Relaxed point defects in Sr3PtZn2 (Pnma)

Each is one defect in a periodic cell, named by the atoms that it adds and removes. Nearby atoms may have rearranged, and its site needn't be the most stable one. Unless it was free, the lattice is the bulk crystal's, which may come from another functional.

One interstitial H atom (HPt8Sr24Zn16), relaxed in r2SCAN with the lattice free:
49
Lattice="0 -8.8469 0 -12.694 0 -0.0392 -0.0396 13.2704 -13.0802" pbc="T T T"
Zn -2.754 5.516 -13.016
Zn -2.676 9.939 -12.775
Sr -7.871 5.516 -12.489
Sr -7.871 9.939 -12.461
Sr -11.936 5.516 -11.462
Pt -4.941 5.516 -11.542
Sr -12.003 9.939 -11.427
Pt -4.823 9.939 -11.351
Zn -6.006 3.292 -10.696
Zn -6.006 7.739 -10.696
Sr -2.803 3.446 -10.386
Sr -2.803 7.585 -10.386
Sr -9.082 3.313 -9.205
Sr -9.082 7.719 -9.205
H -3.032 5.516 -9.052
Zn -12.293 3.303 -9
Zn -12.293 7.729 -9
Pt -11.131 1.092 -8.29
Pt -11.14 5.516 -8.309
Sr -5.412 5.516 -8.297
Sr -5.602 1.092 -8.233
Sr -1.463 1.092 -7.217
Sr -1.503 5.516 -7.232
Zn -9.005 1.092 -6.761
Zn -9.028 5.516 -6.745
Zn -3.727 -1.064 -6.265
Zn -3.727 3.249 -6.265
Sr -11.291 -1.121 -5.917
Sr -11.291 3.306 -5.917
Sr -7.089 -1.127 -4.931
Sr -7.089 3.311 -4.93
Pt -1.592 -1.109 -4.79
Pt -1.592 3.293 -4.79
Zn -0.436 -3.331 -4.122
Zn -0.405 1.092 -4.117
Sr -3.617 -3.331 -3.872
Sr -3.586 1.092 -3.788
Sr -9.953 -3.331 -2.753
Sr -9.953 1.092 -2.746
Zn -6.761 -3.331 -2.471
Zn -6.765 1.092 -2.464
Pt -7.936 -5.541 -1.788
Pt -7.936 -1.122 -1.788
Sr -0.754 -5.536 -1.65
Sr -0.754 -1.127 -1.65
Sr -4.939 -5.504 -0.685
Sr -4.939 -1.158 -0.685
Zn -10.083 -5.532 -0.295
Zn -10.083 -1.13 -0.295

One Sr vacancy (Pt12Sr35Zn24, net moment 0.7 μB), relaxed in r2SCAN:
71
Lattice="-12.7182 0 0 -12.7182 0 -12.9979 -25.4365 -13.3202 0" pbc="T T T"
Zn -28.242 -7.785 -12.854
Zn -28.23 -3.263 -12.903
Zn -40.818 -12.224 -12.783
Zn -34.376 -10.913 -12.711
Zn -21.634 -0.202 -12.658
Sr -33.326 -7.806 -12.341
Sr -20.589 -3.368 -12.305
Sr -37.347 -12.203 -11.352
Pt -30.237 -3.509 -11.354
Pt -30.329 -7.79 -11.289
Sr -37.49 -7.734 -11.32
Sr -24.786 -3.35 -11.321
Zn -45.362 -12.186 -11.232
Pt -42.812 -12.077 -11.197
Zn -31.509 -5.597 -10.575
Zn -31.49 -9.954 -10.488
Sr -40.921 -9.922 -10.35
Sr -28.262 -5.564 -10.393
Sr -15.609 -1.146 -10.344
Sr -34.569 -10.084 -9.195
Sr -21.907 -5.558 -9.162
Sr -21.891 -0.999 -9.236
Zn -37.791 -9.982 -8.93
Zn -25.113 -5.547 -8.897
Zn -12.392 -1.11 -8.94
Sr -43.786 -12.219 -8.164
Pt -36.67 -12.218 -8.196
Pt -23.916 -7.772 -8.224
Sr -18.39 -3.352 -8.209
Pt -23.919 -3.313 -8.248
Sr -31.111 -7.758 -8.119
Sr -39.678 -12.207 -7.168
Sr -14.231 -3.343 -7.155
Sr -26.934 -7.749 -7.127
Zn -21.755 -3.287 -6.81
Zn -34.514 -12.234 -6.698
Zn -21.786 -7.788 -6.741
Zn -29.21 -9.983 -6.272
Zn -29.23 -5.533 -6.253
Zn -16.501 -1.126 -6.346
Sr -36.763 -9.994 -5.826
Sr -24.024 -5.53 -5.803
Sr -11.331 -1.126 -5.835
Sr -32.618 -10.007 -4.886
Sr -19.932 -5.532 -4.852
Sr -7.196 -1.129 -4.884
Pt -27.078 -10 -4.776
Pt -27.079 -5.541 -4.772
Pt -14.372 -1.103 -4.805
Zn -38.607 -12.213 -4.076
Zn -25.894 -7.767 -4.073
Zn -13.189 -3.32 -4.067
Sr -29.133 -12.242 -3.842
Sr -29.115 -7.774 -3.822
Sr -16.41 -3.286 -3.8
Sr -22.771 -7.867 -2.552
Sr -35.473 -12.227 -2.503
Zn -19.569 -7.74 -2.452
Sr -10.068 -3.232 -2.505
Zn -19.574 -3.368 -2.422
Zn -32.307 -12.238 -2.345
Pt -33.361 -9.964 -1.838
Pt -7.924 -1.164 -1.784
Sr -26.393 -9.99 -1.689
Pt -20.776 -5.557 -1.674
Sr -13.533 -5.556 -1.663
Sr -13.707 -1.089 -1.683
Sr -17.755 -5.567 -0.679
Sr -30.563 -10.106 -0.577
Sr -5.263 -0.957 -0.287
Zn -22.871 -5.557 -0.177

One Pt vacancy (Pt11Sr36Zn24, net moment 0.2 μB), relaxed in r2SCAN:
71
Lattice="-12.7182 0 0 -12.7182 0 -12.9979 -25.4365 -13.3202 0" pbc="T T T"
Zn -40.821 -12.21 -12.819
Zn -28.103 -7.768 -12.843
Zn -28.103 -3.332 -12.843
Sr -45.975 -12.21 -12.332
Sr -33.244 -7.784 -12.314
Sr -20.525 -3.317 -12.314
Sr -37.5 -12.21 -11.366
Sr -37.395 -7.749 -11.384
Sr -24.677 -3.351 -11.384
Pt -42.96 -12.21 -11.312
Pt -30.231 -7.77 -11.302
Pt -17.513 -3.33 -11.302
Zn -31.418 -9.992 -10.579
Zn -31.396 -5.55 -10.574
Zn -18.7 -1.108 -10.579
Sr -40.935 -9.981 -10.375
Sr -28.184 -5.55 -10.373
Sr -15.498 -1.119 -10.375
Sr -34.57 -10.016 -9.09
Sr -21.825 -5.55 -9.143
Sr -21.852 -1.084 -9.09
Zn -37.861 -9.833 -8.982
Zn -12.424 -1.267 -8.982
Zn -25.018 -5.55 -8.909
Sr -43.783 -12.21 -8.152
Sr -31.054 -7.771 -8.16
Pt -23.859 -7.778 -8.191
Pt -23.859 -3.322 -8.191
Sr -18.336 -3.329 -8.16
Sr -39.577 -12.21 -7.224
Sr -26.892 -7.744 -7.14
Sr -14.173 -3.357 -7.14
Zn -21.717 -7.772 -6.689
Zn -21.717 -3.328 -6.689
Zn -34.263 -12.21 -6.485
Zn -29.117 -9.991 -6.323
Zn -29.167 -5.55 -6.271
Zn -16.398 -1.109 -6.323
Sr -36.697 -9.942 -5.814
Sr -23.984 -5.55 -5.814
Sr -11.26 -1.158 -5.814
Pt -26.983 -9.995 -4.817
Sr -32.498 -9.946 -4.815
Pt -27.002 -5.55 -4.774
Sr -19.808 -5.55 -4.826
Sr -7.061 -1.154 -4.815
Pt -14.264 -1.105 -4.817
Zn -38.51 -12.21 -4.162
Zn -25.816 -7.771 -4.083
Zn -13.098 -3.33 -4.083
Sr -29.005 -12.21 -3.88
Sr -29.017 -7.777 -3.836
Sr -16.299 -3.323 -3.836
Sr -35.376 -12.21 -2.679
Sr -22.676 -7.774 -2.615
Sr -9.958 -3.326 -2.615
Zn -32.19 -12.21 -2.426
Zn -19.471 -7.762 -2.394
Zn -19.471 -3.339 -2.394
Pt -33.373 -9.989 -1.685
Sr -26.176 -10.002 -1.674
Pt -20.647 -5.55 -1.696
Sr -13.464 -5.55 -1.666
Sr -13.458 -1.098 -1.674
Pt -7.936 -1.111 -1.685
Sr -30.37 -9.996 -0.671
Sr -17.643 -5.55 -0.66
Sr -4.933 -1.104 -0.671
Zn -22.808 -10.015 -0.187
Zn -22.762 -5.55 -0.169
Zn -10.09 -1.085 -0.187
